Relaxed surfaces of CoNbO4 (I41md)

Miller indices refer to the conventional cell with roughly a = 6.5 Å, c = 5.8 Å. A slab's termination, or an adsorbate's site, needn't be the most stable one. Unless it was free, the lattice is the bulk crystal's, which may come from another functional.

A (100) slab (8 Co, 8 Nb and 32 O atoms), relaxed in r2SCAN+rVV10:
48
Lattice="5.8234 0 0 0 6.4646 0 0 0 27.1547" pbc="T T F"
O 4.523 0 7.34
O 1.452 0 7.414
Nb 3.016 0 8.358
O 0.045 1.934 8.644
O 2.922 2.047 8.582
O 2.922 4.418 8.582
O 0.045 4.53 8.644
Co 0.057 0 8.667
Co 1.484 3.232 8.851
Nb 4.48 3.232 8.955
O 1.461 0 9.91
O 4.376 0 9.942
O 1.513 3.232 10.684
O 4.371 3.232 10.774
Nb 1.633 0 11.758
Co 4.458 0 11.833
O 0.031 1.265 11.904
O 0.031 5.2 11.904
O 2.992 1.334 11.954
Co 2.995 3.232 12.005
O 2.992 5.13 11.954
Nb 0.187 3.232 12.175
O 4.402 3.232 13.237
O 1.61 3.232 13.367
O 4.522 0 13.788
O 1.49 0 13.917
Nb 3.098 0 14.98
Co 0.084 0 15.149
O 0.08 1.898 15.201
O 0.08 4.567 15.201
O 2.943 1.967 15.25
Co 1.547 3.232 15.322
O 2.943 4.497 15.25
Nb 4.545 3.232 15.396
O 1.459 0 16.381
O 4.424 0 16.471
O 1.464 3.232 17.213
O 4.373 3.232 17.245
Nb 1.569 0 18.2
Co 4.395 0 18.304
O 2.957 1.298 18.51
Co 2.968 3.232 18.488
O 2.957 5.167 18.51
O 0.01 1.186 18.572
O 0.01 5.279 18.572
Nb 0.104 3.232 18.797
O 4.364 3.232 19.741
O 1.611 3.232 19.814

A (110) slab (6 Co, 6 Nb and 24 O atoms), relaxed in r2SCAN+rVV10:
36
Lattice="5.4197 0 0 -2.2912 4.9116 0 0 0 28.1014" pbc="T T F"
O 4.034 0.733 7.4
O 0.192 3.357 7.379
Nb -0.977 2.279 8.298
Co 0.373 4.902 8.451
O -1.237 4.209 9.14
O 2.632 1.753 9.173
O 0.064 1.694 9.748
O 1.464 4.159 9.709
Co 1.571 2.366 10.587
Nb 3.063 4.693 10.637
O 1.567 0.691 11.437
O 3.148 3.056 11.555
O 4.273 0.713 12.046
O 0.434 3.07 11.982
Co 4.258 2.355 12.923
Nb 0.365 4.733 12.893
O 2.746 1.669 13.78
O -1.188 4.124 13.825
O -0.042 1.668 14.276
O 1.6 4.125 14.322
Nb 1.51 2.277 15.209
Co 3.112 4.811 15.179
O 1.58 0.614 16.119
O 3.127 3.169 16.055
O 4.294 0.6 16.546
O 0.421 3.147 16.665
Nb 4.209 2.237 17.464
Co 0.425 4.822 17.514
O 2.609 1.703 18.392
O -1.082 4.15 18.353
O 1.487 4.209 18.928
O -0.091 1.753 18.961
Co 1.519 2.446 19.651
Nb -2.122 4.734 19.804
O 1.338 0.902 20.722
O 2.889 3.189 20.702

A (100) slab (12 Co, 12 Nb and 48 O atoms), relaxed in r2SCAN+rVV10 with the first 24 atoms held:
72
Lattice="5.8234 0 0 0 6.4646 0 0 0 33.6193" pbc="T T F"
O 1.466 0 13.945
O 4.435 0 13.855
Co 0.08 0 15.193
Nb 3.079 0 15.193
O 0.067 1.893 15.193
O 2.922 1.984 15.193
Co 1.536 3.232 15.193
Nb 4.535 3.232 15.193
O 2.922 4.481 15.193
O 0.067 4.571 15.193
O 1.466 0 16.442
O 4.435 0 16.532
O 1.523 3.232 17.087
O 4.378 3.232 17.177
Nb 1.623 0 18.426
Co 4.447 0 18.426
O 0.01 1.248 18.426
O 2.979 1.339 18.426
Nb 0.168 3.232 18.426
Co 2.992 3.232 18.426
O 2.979 5.126 18.426
O 0.01 5.216 18.426
O 4.378 3.232 19.674
O 1.523 3.232 19.765
O 4.479 0 7.41
O 1.411 0 7.464
Nb 2.965 0 8.424
O 2.891 2.054 8.564
O 2.891 4.411 8.564
Co 0.027 0 8.725
O 0.017 1.93 8.656
O 0.017 4.534 8.656
Co 1.456 3.232 8.812
Nb 4.451 3.232 8.921
O 1.431 0 9.985
O 4.343 0 9.992
O 1.507 3.232 10.631
O 4.341 3.232 10.748
Nb 1.619 0 11.879
Co 4.419 0 11.89
O 5.804 1.275 11.932
O 5.804 5.19 11.932
O 2.964 1.346 11.961
Co 2.971 3.232 11.979
O 2.964 5.119 11.961
Nb 0.189 3.232 12.058
O 4.374 3.232 13.196
O 1.564 3.232 13.319
O 4.475 0 20.3
O 1.462 0 20.423
Co 0.06 0 21.64
Nb 3.101 0 21.562
O 0.053 1.886 21.659
O 2.893 1.957 21.687
Co 1.507 3.232 21.729
Nb 4.531 3.232 21.741
O 2.893 4.507 21.687
O 0.053 4.578 21.659
O 1.429 0 22.871
O 4.419 0 22.989
O 1.432 3.232 23.628
O 4.343 3.232 23.634
Nb 1.54 0 24.698
Co 4.368 0 24.807
Co 2.939 3.232 24.894
O 2.928 1.302 24.963
O 2.928 5.163 24.963
O 5.803 1.179 25.056
O 5.803 5.286 25.056
Nb 0.054 3.232 25.195
O 1.567 3.232 26.209
O 4.322 3.232 26.156
